Relaxed structures from a DFT study of CH3OH adsorbed on Ru(10-15)

They can include metastable forms and reference structures, such as a clean host or a free molecule. Learned potentials proposed many of the starting structures, and made any amorphous part.

A slab (CH4ORu80), relaxed in rev-vdW-DF2 with the first 40 atoms held:
86
Lattice="12.5651 0 0 -1.1695 10.7792 0 0 0 25" pbc="T T F"
Ru 6.883 0.747 6
Ru 6.591 3.442 6
Ru 6.299 6.136 6
Ru 6.006 8.831 6
Ru 0.308 0.034 6.134
Ru 0.016 2.728 6.134
Ru -0.276 5.423 6.134
Ru -0.569 8.118 6.134
Ru 4.544 1.856 6.803
Ru 4.252 4.551 6.803
Ru 3.96 7.246 6.803
Ru 3.667 9.941 6.803
Ru 10.535 1.143 6.937
Ru 10.242 3.838 6.937
Ru 9.95 6.533 6.937
Ru 9.657 9.227 6.937
Ru 2.498 0.271 7.607
Ru 2.205 2.966 7.607
Ru 1.913 5.661 7.607
Ru 1.621 8.355 7.607
Ru 8.196 2.252 7.741
Ru 7.903 4.947 7.741
Ru 7.611 7.642 7.741
Ru 7.318 10.337 7.741
Ru 0.159 1.381 8.411
Ru -0.134 4.075 8.411
Ru -0.426 6.77 8.411
Ru -0.718 9.465 8.411
Ru 6.149 0.667 8.544
Ru 5.857 3.362 8.544
Ru 5.564 6.057 8.544
Ru 5.272 8.752 8.544
Ru 10.385 2.49 9.214
Ru 10.092 5.185 9.214
Ru 9.8 7.88 9.214
Ru 9.508 10.574 9.214
Ru 3.81 1.777 9.348
Ru 3.518 4.471 9.348
Ru 3.225 7.166 9.348
Ru 2.933 9.861 9.348
Ru 8.345 0.906 10.013
Ru 8.054 3.6 10.011
Ru 7.765 6.296 10.007
Ru 7.473 8.99 10.007
Ru 1.768 0.19 10.112
Ru 1.476 2.889 10.109
Ru 1.182 5.582 10.113
Ru 0.89 8.276 10.113
Ru 5.99 2.016 10.802
Ru 5.708 4.709 10.794
Ru 5.416 7.405 10.793
Ru 5.122 10.101 10.794
Ru 11.963 1.299 10.933
Ru 11.672 3.993 10.937
Ru 11.382 6.688 10.936
Ru 11.09 9.384 10.937
Ru 3.929 0.43 11.644
Ru 3.64 3.115 11.644
Ru 3.338 5.816 11.648
Ru 3.046 8.508 11.648
Ru 9.621 2.408 11.743
Ru 9.339 5.106 11.741
Ru 9.045 7.798 11.744
Ru 8.753 10.489 11.741
Ru 1.565 1.534 12.315
Ru 1.286 4.227 12.321
Ru 0.993 6.924 12.323
Ru 0.704 9.622 12.326
Ru 7.535 0.824 12.474
Ru 7.248 3.51 12.473
Ru 6.967 6.209 12.467
Ru 6.674 8.907 12.466
Ru 11.893 2.651 13.082
Ru 11.599 5.348 13.082
Ru 11.303 8.044 13.082
Ru 11.015 10.743 13.083
Ru 5.035 4.66 13.227
Ru 4.74 7.328 13.228
Ru 4.454 10 13.227
Ru 5.327 1.942 13.28
H 3.194 1.178 14.537
O 3.947 1.628 14.997
H 2.92 3.461 15.15
C 3.439 2.729 15.79
H 4.308 3.192 16.271
H 2.752 2.339 16.554

A slab (CH4ORu80), relaxed in rev-vdW-DF2 with the first 40 atoms held:
86
Lattice="12.5651 0 0 -1.1695 10.7792 0 0 0 25" pbc="T T F"
Ru 6.883 0.747 6
Ru 6.591 3.442 6
Ru 6.299 6.136 6
Ru 6.006 8.831 6
Ru 0.308 0.034 6.134
Ru 0.016 2.728 6.134
Ru -0.276 5.423 6.134
Ru -0.569 8.118 6.134
Ru 4.544 1.856 6.803
Ru 4.252 4.551 6.803
Ru 3.96 7.246 6.803
Ru 3.667 9.941 6.803
Ru 10.535 1.143 6.937
Ru 10.242 3.838 6.937
Ru 9.95 6.533 6.937
Ru 9.657 9.227 6.937
Ru 2.498 0.271 7.607
Ru 2.205 2.966 7.607
Ru 1.913 5.661 7.607
Ru 1.621 8.355 7.607
Ru 8.196 2.252 7.741
Ru 7.903 4.947 7.741
Ru 7.611 7.642 7.741
Ru 7.318 10.337 7.741
Ru 0.159 1.381 8.411
Ru -0.134 4.075 8.411
Ru -0.426 6.77 8.411
Ru -0.718 9.465 8.411
Ru 6.149 0.667 8.544
Ru 5.857 3.362 8.544
Ru 5.564 6.057 8.544
Ru 5.272 8.752 8.544
Ru 10.385 2.49 9.214
Ru 10.092 5.185 9.214
Ru 9.8 7.88 9.214
Ru 9.508 10.574 9.214
Ru 3.81 1.777 9.348
Ru 3.518 4.471 9.348
Ru 3.225 7.166 9.348
Ru 2.933 9.861 9.348
Ru 8.348 0.905 10.007
Ru 8.055 3.601 10.007
Ru 7.761 6.291 10.008
Ru 7.467 8.993 10.009
Ru 1.768 0.189 10.114
Ru 1.477 2.887 10.112
Ru 1.183 5.583 10.114
Ru 0.89 8.276 10.112
Ru 6.001 2.015 10.796
Ru 5.71 4.71 10.795
Ru 5.416 7.406 10.796
Ru 5.124 10.099 10.794
Ru 11.968 1.303 10.935
Ru 11.677 3.99 10.933
Ru 11.386 6.702 10.947
Ru 11.095 9.373 10.943
Ru 3.928 0.428 11.647
Ru 3.637 3.121 11.648
Ru 3.344 5.815 11.645
Ru 3.049 8.509 11.65
Ru 9.627 2.408 11.743
Ru 9.337 5.101 11.738
Ru 9.041 7.796 11.712
Ru 8.751 10.493 11.739
Ru 1.584 1.53 12.32
Ru 1.291 4.234 12.32
Ru 0.988 6.924 12.328
Ru 0.695 9.614 12.329
Ru 7.552 0.82 12.47
Ru 7.261 3.516 12.47
Ru 6.966 6.213 12.472
Ru 6.676 8.902 12.475
Ru 11.893 2.66 13.084
Ru 11.607 5.326 13.08
Ru 11.307 8.04 13.123
Ru 11.016 10.762 13.078
Ru 5.324 1.941 13.232
Ru 5.033 4.635 13.231
Ru 4.741 7.33 13.231
Ru 4.447 10.027 13.229
H 9.127 8.36 14.428
O 9.98 8.128 14.877
H 9.376 6.125 15.123
C 9.768 6.963 15.72
H 10.744 6.706 16.147
H 9.064 7.227 16.522

A slab (CH4ORu80), relaxed in rev-vdW-DF2 with the first 40 atoms held:
86
Lattice="12.5651 0 0 -1.1695 10.7792 0 0 0 25" pbc="T T F"
Ru 6.883 0.747 6
Ru 6.591 3.442 6
Ru 6.299 6.136 6
Ru 6.006 8.831 6
Ru 0.308 0.034 6.134
Ru 0.016 2.728 6.134
Ru -0.276 5.423 6.134
Ru -0.569 8.118 6.134
Ru 4.544 1.856 6.803
Ru 4.252 4.551 6.803
Ru 3.96 7.246 6.803
Ru 3.667 9.941 6.803
Ru 10.535 1.143 6.937
Ru 10.242 3.838 6.937
Ru 9.95 6.533 6.937
Ru 9.657 9.227 6.937
Ru 2.498 0.271 7.607
Ru 2.205 2.966 7.607
Ru 1.913 5.661 7.607
Ru 1.621 8.355 7.607
Ru 8.196 2.252 7.741
Ru 7.903 4.947 7.741
Ru 7.611 7.642 7.741
Ru 7.318 10.337 7.741
Ru 0.159 1.381 8.411
Ru -0.134 4.075 8.411
Ru -0.426 6.77 8.411
Ru -0.718 9.465 8.411
Ru 6.149 0.667 8.544
Ru 5.857 3.362 8.544
Ru 5.564 6.057 8.544
Ru 5.272 8.752 8.544
Ru 10.385 2.49 9.214
Ru 10.092 5.185 9.214
Ru 9.8 7.88 9.214
Ru 9.508 10.574 9.214
Ru 3.81 1.777 9.348
Ru 3.518 4.471 9.348
Ru 3.225 7.166 9.348
Ru 2.933 9.861 9.348
Ru 8.347 0.906 10.007
Ru 8.055 3.599 10.008
Ru 7.76 6.295 10.01
Ru 7.47 8.993 10.008
Ru 1.768 0.189 10.115
Ru 1.476 2.888 10.115
Ru 1.183 5.579 10.111
Ru 0.891 8.277 10.111
Ru 6.001 2.014 10.797
Ru 5.709 4.71 10.795
Ru 5.415 7.404 10.796
Ru 5.126 10.1 10.794
Ru 11.968 1.299 10.932
Ru 11.679 4 10.946
Ru 11.38 6.688 10.943
Ru 11.096 9.377 10.946
Ru 3.93 0.43 11.645
Ru 3.639 3.118 11.647
Ru 3.341 5.814 11.647
Ru 9.626 2.407 11.741
Ru 9.335 5.095 11.721
Ru 9.041 7.804 11.72
Ru 3.049 8.511 11.651
Ru 8.749 10.493 11.742
Ru 1.578 1.534 12.321
Ru 1.279 4.234 12.326
Ru 1.003 6.924 12.318
Ru 0.695 9.609 12.326
Ru 7.554 0.821 12.471
Ru 7.259 3.517 12.471
Ru 6.966 6.21 12.478
Ru 6.674 8.903 12.471
Ru 11.891 2.635 13.085
Ru 11.612 5.346 13.104
Ru 11.318 8.048 13.104
Ru 11.01 10.757 13.085
Ru 5.324 1.94 13.232
Ru 5.032 4.636 13.23
Ru 4.739 7.332 13.23
Ru 4.445 10.026 13.229
H 9.406 6.476 14.232
O 10.31 6.576 14.644
C 10.249 6.575 16.098
H 9.825 5.623 16.443
H 9.637 7.421 16.436
H 11.279 6.684 16.451

A slab (CH4ORu80), relaxed in rev-vdW-DF2 with the first 40 atoms held:
86
Lattice="12.5651 0 0 -1.1695 10.7792 0 0 0 25" pbc="T T F"
Ru 6.883 0.747 6
Ru 6.591 3.442 6
Ru 6.299 6.136 6
Ru 6.006 8.831 6
Ru 0.308 0.034 6.134
Ru 0.016 2.728 6.134
Ru -0.276 5.423 6.134
Ru -0.569 8.118 6.134
Ru 4.544 1.856 6.803
Ru 4.252 4.551 6.803
Ru 3.96 7.246 6.803
Ru 3.667 9.941 6.803
Ru 10.535 1.143 6.937
Ru 10.242 3.838 6.937
Ru 9.95 6.533 6.937
Ru 9.657 9.227 6.937
Ru 2.498 0.271 7.607
Ru 2.205 2.966 7.607
Ru 1.913 5.661 7.607
Ru 1.621 8.355 7.607
Ru 8.196 2.252 7.741
Ru 7.903 4.947 7.741
Ru 7.611 7.642 7.741
Ru 7.318 10.337 7.741
Ru 0.159 1.381 8.411
Ru -0.134 4.075 8.411
Ru -0.426 6.77 8.411
Ru -0.718 9.465 8.411
Ru 6.149 0.667 8.544
Ru 5.857 3.362 8.544
Ru 5.564 6.057 8.544
Ru 5.272 8.752 8.544
Ru 10.385 2.49 9.214
Ru 10.092 5.185 9.214
Ru 9.8 7.88 9.214
Ru 9.508 10.574 9.214
Ru 3.81 1.777 9.348
Ru 3.518 4.471 9.348
Ru 3.225 7.166 9.348
Ru 2.933 9.861 9.348
Ru 8.348 0.905 10.007
Ru 8.055 3.601 10.007
Ru 7.761 6.291 10.008
Ru 7.467 8.993 10.009
Ru 1.768 0.189 10.114
Ru 1.477 2.887 10.112
Ru 1.183 5.583 10.114
Ru 0.89 8.276 10.112
Ru 6.001 2.015 10.796
Ru 5.71 4.71 10.795
Ru 5.416 7.406 10.796
Ru 5.124 10.099 10.794
Ru 11.968 1.303 10.935
Ru 11.677 3.99 10.933
Ru 11.386 6.702 10.947
Ru 11.095 9.373 10.943
Ru 3.928 0.428 11.647
Ru 3.637 3.121 11.648
Ru 3.344 5.815 11.645
Ru 3.049 8.509 11.649
Ru 9.627 2.408 11.743
Ru 9.337 5.101 11.738
Ru 9.041 7.796 11.712
Ru 8.751 10.493 11.74
Ru 1.584 1.53 12.32
Ru 1.291 4.234 12.32
Ru 0.988 6.924 12.328
Ru 0.695 9.614 12.329
Ru 7.552 0.82 12.47
Ru 7.26 3.516 12.47
Ru 6.966 6.213 12.472
Ru 6.676 8.902 12.475
Ru 11.893 2.66 13.084
Ru 11.607 5.326 13.08
Ru 11.307 8.04 13.123
Ru 11.017 10.762 13.078
Ru 5.324 1.941 13.232
Ru 5.033 4.635 13.231
Ru 4.741 7.33 13.231
Ru 4.447 10.027 13.229
H 9.128 8.365 14.428
O 9.98 8.128 14.877
H 9.363 6.128 15.116
C 9.763 6.962 15.715
H 10.739 6.695 16.137
H 9.064 7.226 16.521
